Relaxed structures from a DFT study of interstitial H in amorphous In-Zn oxide (In:Zn = 1:1)

They can include metastable forms and reference structures, such as a clean host or a free molecule. Learned potentials proposed many of the starting structures, and made any amorphous part.

A periodic cell (HIn36O90Zn36, charge -1), relaxed in r2SCAN:
163
Lattice="12.7562 0 0 0 12.7562 0 0 0 12.7562" pbc="T T T"
O 0.438 7.145 0.209
In 8.993 0.908 0.287
In 8.387 6.025 0.325
In 4.766 7.585 0.257
O 10.922 12.295 0.281
O 6.868 1.605 0.55
O 2.108 3.738 0.579
O 3.933 11.078 0.66
O 3.478 1.025 0.865
O 6.926 7.417 0.92
In 5.463 12.686 0.897
Zn 4.083 4.296 0.973
In 10.827 4.142 1.066
O 3.563 6.09 1.122
In 11.131 10.325 1.062
In 2.055 12.195 1.104
O 10.452 2.114 1.18
O 10.445 6.265 1.174
O 0.677 10.445 1.16
O 6.638 10.877 1.196
O 9.213 9.505 1.251
Zn 11.791 0.716 1.564
O 7.639 4.668 1.694
O 0.824 1.215 1.941
Zn 6.769 2.991 1.882
O 8.687 0.251 2.179
Zn 4.984 10.15 2.182
In 12.554 6.747 2.293
O 4.76 8.223 2.3
O 4.896 3.305 2.418
O 12.594 4.584 2.389
O 11.747 8.672 2.366
In 1.484 3.309 2.492
In 8.262 11.057 2.599
Zn 3.88 1.678 2.705
O 1.564 7.737 3.031
O 5.058 0.211 3.051
In 3.336 6.739 3.139
In 0.923 9.689 3.111
O 10.147 3.722 3.249
In 6.653 7.455 3.167
O 10.324 10.687 3.221
Zn 8.552 4.878 3.348
In 9.799 8.592 3.311
O 1.982 11.636 3.321
In 9.671 1.643 3.392
O 8.693 6.828 3.48
O 7.66 9.288 3.528
O 11.457 0.409 3.598
O 7.536 2.32 3.598
O 2.574 4.705 3.796
O 2.442 1.957 3.98
O 5.174 6.046 4.012
Zn 6.623 0.608 4.055
In 0.753 0.655 4.078
Zn 4.612 4.189 4.098
O 4.871 10.344 4.079
O 11.768 6.478 4.282
In 11.695 4.445 4.428
Zn 3.757 11.816 4.354
O 7.683 11.846 4.552
Zn 11.244 11.425 4.707
O 12.717 9.718 4.946
O 0.083 2.731 4.998
In 6.595 10.016 5.238
O 8.299 4.88 5.277
Zn 9.181 6.619 5.484
O 6.625 7.852 5.524
Zn 11.985 7.956 5.516
O 10.059 8.386 5.534
O 9.499 1.608 5.573
In 7.721 2.94 5.59
In 2.231 3.392 5.652
O 4.399 3.324 5.79
O 3.302 7.611 5.842
Zn 5.028 6.701 5.875
O 0.483 12.366 5.917
O 6.705 1.128 6.088
O 3.668 12.716 6.094
Zn 11.279 2.23 6.225
Zn 4.786 1.534 6.3
Zn 1.097 10.423 6.275
In 8.545 12.511 6.407
O 10.956 4.22 6.477
O 10.483 11.491 6.494
O 1.531 4.943 6.818
Zn 1.885 6.841 6.779
O 8.046 10.471 6.868
Zn 1.96 0.33 6.974
Zn 9.779 9.623 7.034
O 5.362 10.168 6.97
O 12.662 7.123 7.18
Zn 7.336 7.181 7.173
Zn 3.911 8.874 7.197
O 2.657 10.413 7.342
Zn 12.381 5.119 7.393
O 2.057 2.219 7.491
O 7.462 3.459 7.58
Zn 9.278 4.44 7.581
O 9.09 6.377 7.561
O 5.644 6.306 7.704
O 11.502 1.359 7.901
In 11.933 11.997 7.941
O 0.011 10.061 7.98
In 4.384 11.705 8.031
O 4.926 1.046 8.313
Zn 6.862 10.01 8.282
Zn 6.833 1.693 8.386
O 8.3 0.388 8.49
H 2.258 6.743 8.507
In 6.025 4.535 8.676
O 1.059 12.69 8.749
Zn 2.044 4.896 8.818
O 7.465 8.302 8.84
Zn 3.561 2.272 8.89
In 12.166 8.208 8.908
O 10.225 9.015 8.924
O 3.955 4.162 9.031
In 0.495 2.056 9.064
O 0.13 4.151 9.052
O 4.19 8.529 9.131
Zn 1.714 10.296 9.064
O 9.719 3.51 9.303
In 10.025 1.32 9.489
O 5.921 11.118 9.486
In 9.115 7.154 9.574
In 5.887 7.485 9.851
O 3.213 11.307 9.901
O 10.993 12.031 9.877
O 6.618 2.89 10.029
O 7.377 5.716 9.973
O 11.185 6.54 10.057
O 1.055 8.728 10.156
In 2.826 7.479 10.306
O 2.309 1.941 10.396
In 7.412 12.211 10.42
Zn 2.112 0 10.478
In 11.308 4.201 10.503
Zn 10.276 10.3 10.515
Zn 8.188 3.914 10.596
O 11.775 1.923 10.66
O 2.137 5.525 10.765
Zn 3.936 4.679 10.95
O 8.652 1.04 11.072
O 4.683 6.458 11.166
O 8.521 10.661 11.235
In 4.545 10.572 11.327
Zn 12.023 0.043 11.443
O 5.627 12.717 11.539
Zn 5.927 2.021 11.609
O 5.865 8.949 11.616
O 9.026 7.564 11.68
O 11.553 9.319 11.9
O 9.383 4.426 12.01
O 3.084 8.78 12.016
O 1.061 12.301 11.978
O 4.548 3.31 12.094
In 11.178 7.147 12.132
Zn 2.811 2.256 12.249
O 12.134 4.731 12.265
In 1.002 9.112 12.302
Zn 1.232 5.294 12.467
In 7.726 9.248 12.602

A periodic cell (HIn36O90Zn36, charge -1), relaxed in HSE06:
163
Lattice="12.7562 0 0 0 12.7562 0 0 0 12.7562" pbc="T T T"
O 0.413 7.112 0.201
In 4.717 7.609 0.25
In 8.988 0.919 0.303
In 8.39 6.007 0.327
O 10.926 12.284 0.293
O 6.873 1.609 0.563
O 2.11 3.732 0.597
O 3.941 11.086 0.651
O 3.479 1.012 0.873
O 6.918 7.41 0.858
In 5.465 12.694 0.906
Zn 4.083 4.281 0.982
In 10.839 4.133 1.051
O 3.606 6.085 1.147
In 11.122 10.318 1.058
In 2.058 12.187 1.103
O 10.444 2.118 1.179
O 10.44 6.237 1.151
O 9.2 9.513 1.246
O 0.674 10.431 1.151
O 6.65 10.902 1.21
Zn 11.782 0.716 1.575
O 7.616 4.695 1.716
O 0.82 1.212 1.948
Zn 6.772 3.002 1.901
O 8.71 0.241 2.187
Zn 5.012 10.167 2.196
In 12.59 6.744 2.288
O 4.768 8.241 2.273
O 11.736 8.651 2.346
O 4.897 3.302 2.434
O 12.59 4.58 2.367
In 1.472 3.317 2.5
In 8.266 11.051 2.61
Zn 3.885 1.672 2.713
In 6.654 7.451 3.037
O 1.601 7.767 2.967
O 5.07 0.207 3.054
In 3.348 6.75 3.13
In 0.913 9.69 3.102
O 10.322 10.668 3.215
O 10.159 3.711 3.251
In 9.801 8.586 3.291
O 1.987 11.625 3.305
In 9.676 1.64 3.4
Zn 8.581 4.877 3.355
O 8.667 6.84 3.412
O 7.632 9.269 3.512
O 11.459 0.409 3.607
O 7.554 2.313 3.606
O 2.577 4.724 3.789
O 2.426 1.971 3.967
O 5.201 6.093 3.992
Zn 6.646 0.593 4.056
In 0.757 0.656 4.063
Zn 4.601 4.226 4.092
O 4.909 10.336 4.1
O 11.892 6.463 4.265
In 11.684 4.458 4.424
Zn 3.768 11.794 4.358
O 7.698 11.825 4.564
Zn 11.243 11.419 4.702
O 12.725 9.7 4.933
O 0.084 2.752 4.98
O 8.29 4.878 5.282
In 6.626 9.979 5.25
Zn 8.834 6.78 5.458
Zn 11.943 7.929 5.512
O 10.03 8.381 5.496
O 9.498 1.606 5.573
In 7.729 2.938 5.59
In 2.227 3.392 5.645
O 6.814 7.799 5.602
O 4.378 3.311 5.762
Zn 5.107 6.73 5.855
O 3.353 7.6 5.857
O 0.499 12.368 5.892
O 6.714 1.132 6.079
O 3.675 12.701 6.099
Zn 11.284 2.237 6.226
Zn 4.789 1.53 6.297
Zn 1.081 10.428 6.28
In 8.55 12.512 6.412
O 10.972 4.221 6.469
O 10.489 11.496 6.496
O 1.547 4.937 6.816
Zn 1.91 6.824 6.757
O 8.053 10.478 6.878
Zn 1.959 0.333 6.966
Zn 9.784 9.62 7.013
O 5.378 10.14 6.974
O 12.676 7.132 7.18
Zn 3.912 8.864 7.228
O 2.663 10.409 7.344
Zn 12.399 5.122 7.384
Zn 7.275 7.17 7.371
O 2.049 2.218 7.484
Zn 9.276 4.484 7.532
O 7.44 3.473 7.569
O 9.062 6.407 7.603
O 5.585 6.295 7.724
O 11.503 1.35 7.899
O 0.011 10.071 7.985
In 4.393 11.694 8.016
In 11.929 11.997 7.951
O 4.922 1.039 8.3
Zn 6.871 10.018 8.293
Zn 6.832 1.699 8.38
O 8.308 0.4 8.491
H 2.242 6.753 8.516
In 6.017 4.535 8.681
O 1.052 12.692 8.742
Zn 2.054 4.889 8.817
Zn 3.554 2.261 8.889
In 12.177 8.206 8.9
O 10.243 9.006 8.913
O 0.132 4.14 9.045
O 3.965 4.147 9.042
O 7.452 8.34 8.961
In 0.494 2.051 9.057
Zn 1.724 10.289 9.063
O 4.184 8.515 9.161
O 9.723 3.519 9.283
In 10.024 1.326 9.486
O 5.929 11.155 9.474
In 9.129 7.166 9.595
In 5.869 7.507 9.923
O 3.225 11.312 9.902
O 10.994 12.027 9.875
O 6.626 2.888 10.03
O 7.343 5.729 9.963
O 11.188 6.55 10.074
O 1.042 8.73 10.162
In 2.807 7.479 10.313
O 2.302 1.935 10.393
In 7.424 12.21 10.428
In 11.307 4.195 10.476
Zn 10.272 10.297 10.503
Zn 2.097 12.749 10.472
O 11.769 1.918 10.635
Zn 8.194 3.942 10.56
O 2.138 5.528 10.763
Zn 3.935 4.682 10.952
O 8.678 1.001 11.086
O 4.666 6.465 11.191
O 8.507 10.638 11.214
In 4.56 10.624 11.332
Zn 12.013 0.045 11.448
Zn 5.939 2.035 11.62
O 5.835 8.988 11.646
O 5.652 12.705 11.558
O 9.023 7.554 11.686
O 11.547 9.305 11.916
O 9.357 4.423 12.012
O 3.046 8.755 12.029
O 1.064 12.348 11.997
O 4.537 3.305 12.094
In 11.161 7.149 12.137
O 12.124 4.672 12.24
Zn 2.803 2.248 12.258
In 0.983 9.072 12.32
Zn 1.206 5.251 12.441
In 7.724 9.248 12.593

A periodic cell (HIn36O90Zn36, charge -1), relaxed in r2SCAN:
163
Lattice="12.7562 0 0 0 12.7562 0 0 0 12.7562" pbc="T T T"
O 0.45 7.106 0.175
In 4.705 7.565 0.214
In 8.983 0.89 0.287
In 8.374 5.983 0.297
O 10.898 12.268 0.275
O 6.852 1.595 0.54
O 2.109 3.674 0.647
O 3.927 11.071 0.66
O 3.487 1.011 0.879
O 6.874 7.353 0.869
In 5.465 12.671 0.909
Zn 4.078 4.242 0.994
In 10.835 4.102 1.057
O 3.522 6.043 1.069
O 10.447 6.227 1.146
In 11.078 10.306 1.072
In 2.058 12.179 1.125
O 10.451 2.075 1.185
O 9.166 9.452 1.239
O 0.648 10.455 1.183
O 6.612 10.842 1.169
Zn 11.788 0.67 1.559
O 7.66 4.614 1.665
Zn 6.77 2.956 1.898
O 0.815 1.167 1.96
O 8.656 0.22 2.173
Zn 4.956 10.117 2.171
In 12.509 6.719 2.27
O 4.712 8.185 2.261
O 11.719 8.647 2.345
O 4.905 3.283 2.442
O 12.584 4.563 2.396
In 1.444 3.254 2.538
In 8.217 11.021 2.584
Zn 3.881 1.656 2.729
O 1.528 7.695 3.019
O 5.063 0.186 3.059
In 3.294 6.683 3.092
In 6.599 7.422 3.134
In 0.915 9.659 3.101
O 10.142 3.681 3.244
O 10.271 10.646 3.196
Zn 8.554 4.842 3.33
In 9.75 8.543 3.275
O 1.991 11.597 3.336
In 9.668 1.6 3.39
O 8.627 6.792 3.437
O 7.608 9.248 3.503
O 11.447 0.35 3.593
O 7.537 2.289 3.609
O 2.569 4.666 3.778
O 2.437 1.909 4
O 5.121 6.045 4.016
In 0.745 0.598 4.088
Zn 6.623 0.58 4.071
Zn 4.597 4.177 4.119
O 4.863 10.298 4.07
O 11.648 6.464 4.223
In 11.666 4.433 4.436
Zn 3.771 11.782 4.373
O 7.674 11.805 4.553
Zn 11.206 11.365 4.681
O 12.677 9.714 4.909
O 0.071 2.706 4.963
In 6.599 9.976 5.236
O 8.306 4.851 5.263
Zn 11.905 7.956 5.449
Zn 9.137 6.603 5.465
O 6.591 7.817 5.541
O 9.979 8.374 5.497
O 9.501 1.563 5.572
In 7.741 2.91 5.6
In 2.21 3.355 5.649
O 4.376 3.321 5.813
Zn 4.966 6.709 5.891
O 3.244 7.612 5.913
O 0.485 12.347 5.935
O 6.709 1.104 6.096
O 3.684 12.718 6.089
Zn 11.285 2.184 6.214
Zn 1.081 10.384 6.248
Zn 4.793 1.533 6.299
In 8.54 12.46 6.41
O 10.947 4.162 6.482
O 10.47 11.447 6.474
O 1.498 4.94 6.738
Zn 1.773 6.882 6.804
O 5.363 10.207 6.943
O 8.056 10.418 6.883
Zn 1.973 0.281 6.983
O 12.514 7.073 7.056
Zn 9.798 9.565 7.067
Zn 7.304 7.125 7.179
Zn 3.889 8.938 7.154
O 2.638 10.473 7.339
Zn 12.364 5.093 7.394
O 2.039 2.179 7.507
O 7.436 3.451 7.583
Zn 9.273 4.407 7.584
O 9.059 6.333 7.566
O 5.604 6.256 7.719
O 11.515 1.312 7.893
O 12.746 9.997 7.897
In 11.916 11.943 7.917
In 4.405 11.719 8.042
O 4.927 1.062 8.318
Zn 6.839 9.958 8.276
Zn 6.844 1.673 8.381
O 8.311 0.37 8.484
In 5.978 4.495 8.709
Zn 2.036 4.832 8.69
O 1.689 6.751 8.842
O 7.463 8.259 8.841
O 1.057 12.609 8.776
Zn 3.541 2.244 8.909
In 12.343 8.084 8.895
O 10.328 8.926 8.92
Zn 1.628 10.48 9.042
In 0.485 2.006 9.073
O 0.156 4.106 9.057
O 3.867 4.159 9.078
O 4.28 8.611 9.067
O 9.724 3.482 9.302
In 10.034 1.292 9.481
In 9.15 7.149 9.549
O 5.953 11.119 9.475
In 5.864 7.426 9.831
O 3.257 11.345 9.907
O 10.991 11.983 9.863
O 6.606 2.862 10.03
O 7.306 5.687 10.019
O 11.207 6.48 10.075
In 2.814 7.744 10.218
O 1.011 9.01 10.229
O 2.293 1.923 10.412
In 7.448 12.183 10.415
In 11.319 4.185 10.509
Zn 10.303 10.227 10.488
Zn 2.133 12.746 10.531
Zn 8.188 3.887 10.585
O 11.769 1.88 10.657
Zn 3.736 4.693 10.981
O 8.66 1.021 11.069
H 2.108 5.208 11.065
O 4.45 6.491 11.058
O 8.532 10.602 11.203
In 4.595 10.61 11.323
Zn 12.008 12.751 11.436
O 5.647 12.69 11.547
Zn 5.895 2.017 11.613
O 5.836 8.907 11.588
O 9.014 7.522 11.658
O 11.509 9.29 11.946
O 9.406 4.394 11.989
O 3.062 8.796 12.049
O 1.051 12.306 12.007
O 4.513 3.33 12.06
In 11.166 7.142 12.121
Zn 2.795 2.231 12.271
O 12.193 4.638 12.278
In 0.969 9.133 12.338
Zn 1.269 5.25 12.534
In 7.707 9.196 12.565

A periodic cell (HIn36O90Zn36, charge -1), relaxed in HSE06:
163
Lattice="12.7562 0 0 0 12.7562 0 0 0 12.7562" pbc="T T T"
O 0.426 7.071 0.167
In 4.643 7.592 0.205
In 8.978 0.891 0.306
In 8.375 5.957 0.29
O 10.904 12.257 0.285
O 6.86 1.595 0.557
O 3.938 11.077 0.642
O 2.111 3.668 0.665
O 6.865 7.342 0.794
O 3.489 0.996 0.888
In 5.467 12.676 0.917
In 10.844 4.092 1.045
Zn 4.08 4.228 1.007
O 3.573 6.037 1.104
O 10.437 6.197 1.124
In 11.066 10.298 1.066
In 2.062 12.168 1.119
O 10.441 2.078 1.186
O 9.15 9.455 1.234
O 0.647 10.438 1.169
O 6.626 10.867 1.189
Zn 11.781 0.672 1.57
O 7.627 4.647 1.689
Zn 6.774 2.967 1.915
O 0.814 1.165 1.967
O 8.681 0.205 2.185
O 4.718 8.209 2.228
Zn 4.981 10.138 2.183
In 12.552 6.715 2.261
O 11.708 8.625 2.314
O 12.581 4.557 2.368
In 1.434 3.265 2.55
O 4.906 3.279 2.462
In 8.219 11.009 2.599
Zn 3.886 1.649 2.737
In 6.602 7.416 2.966
O 1.566 7.726 2.96
O 5.075 0.182 3.063
In 3.311 6.699 3.092
In 0.903 9.659 3.089
O 10.15 3.673 3.244
O 10.269 10.623 3.187
Zn 8.579 4.844 3.34
In 9.761 8.53 3.252
O 1.995 11.585 3.318
In 9.673 1.598 3.398
O 8.599 6.803 3.365
O 7.577 9.219 3.492
O 11.449 0.349 3.601
O 7.556 2.283 3.616
O 2.575 4.69 3.774
O 2.422 1.925 3.989
O 5.162 6.099 3.993
In 0.75 0.599 4.072
Zn 6.648 0.565 4.07
Zn 4.591 4.218 4.112
O 4.897 10.287 4.089
O 11.767 6.454 4.196
In 11.651 4.449 4.429
Zn 3.781 11.759 4.375
O 7.685 11.78 4.567
Zn 11.208 11.355 4.673
O 0.072 2.734 4.943
O 12.679 9.697 4.892
In 6.628 9.936 5.249
O 8.294 4.857 5.272
Zn 8.737 6.782 5.424
Zn 11.861 7.92 5.451
O 9.949 8.364 5.46
O 9.497 1.567 5.571
In 7.744 2.914 5.599
In 2.209 3.359 5.644
O 6.795 7.761 5.652
O 4.358 3.309 5.783
Zn 5.059 6.732 5.874
O 3.307 7.593 5.925
O 0.499 12.352 5.909
O 6.718 1.11 6.087
O 3.69 12.701 6.092
Zn 11.289 2.197 6.215
Zn 1.064 10.392 6.246
Zn 4.794 1.529 6.293
In 8.543 12.461 6.415
O 10.964 4.17 6.472
O 10.473 11.456 6.471
O 1.517 4.933 6.745
Zn 1.819 6.862 6.804
O 5.379 10.177 6.946
O 8.06 10.427 6.897
Zn 1.97 0.285 6.973
Zn 9.799 9.566 7.035
O 12.546 7.09 7.06
Zn 3.893 8.924 7.187
O 2.643 10.461 7.337
Zn 12.383 5.105 7.381
Zn 7.251 7.091 7.409
O 2.029 2.177 7.498
Zn 9.274 4.452 7.534
O 7.412 3.466 7.573
O 9.037 6.357 7.643
O 5.544 6.237 7.742
O 11.518 1.309 7.889
O 12.743 10.016 7.896
In 11.909 11.95 7.921
In 4.413 11.706 8.023
O 4.919 1.053 8.302
Zn 6.843 9.953 8.288
Zn 6.841 1.676 8.369
O 8.322 0.383 8.484
In 5.959 4.484 8.718
Zn 2.036 4.832 8.703
O 1.712 6.755 8.844
O 1.051 12.609 8.768
Zn 3.53 2.231 8.906
In 12.354 8.097 8.884
O 10.347 8.935 8.908
O 7.452 8.292 8.98
Zn 1.63 10.486 9.034
In 0.484 2.005 9.067
O 0.151 4.1 9.05
O 3.868 4.142 9.094
O 4.294 8.607 9.101
O 9.725 3.492 9.282
In 10.034 1.303 9.478
O 5.965 11.158 9.459
In 9.189 7.191 9.571
In 5.849 7.432 9.918
O 3.271 11.353 9.903
O 10.994 11.986 9.858
O 6.611 2.846 10.027
O 7.226 5.68 10.034
O 11.223 6.499 10.095
In 2.804 7.761 10.218
O 0.998 9.014 10.226
O 2.286 1.916 10.411
In 7.467 12.183 10.415
Zn 8.184 3.914 10.545
In 11.31 4.185 10.481
Zn 10.305 10.236 10.479
Zn 2.119 12.739 10.524
O 11.765 1.88 10.632
Zn 3.751 4.686 10.991
O 8.691 0.981 11.086
H 2.098 5.187 11.052
O 4.411 6.502 11.082
O 8.522 10.582 11.186
In 4.623 10.666 11.314
Zn 12.001 0.004 11.441
Zn 5.914 2.027 11.626
O 5.802 8.945 11.624
O 5.681 12.677 11.565
O 9.013 7.51 11.662
O 9.378 4.388 11.983
O 11.501 9.276 11.957
O 1.054 12.351 12.023
O 4.508 3.316 12.071
In 11.152 7.14 12.133
O 3.008 8.764 12.062
Zn 2.788 2.222 12.281
O 12.172 4.58 12.253
In 0.942 9.095 12.344
Zn 1.231 5.196 12.511
In 7.706 9.195 12.551
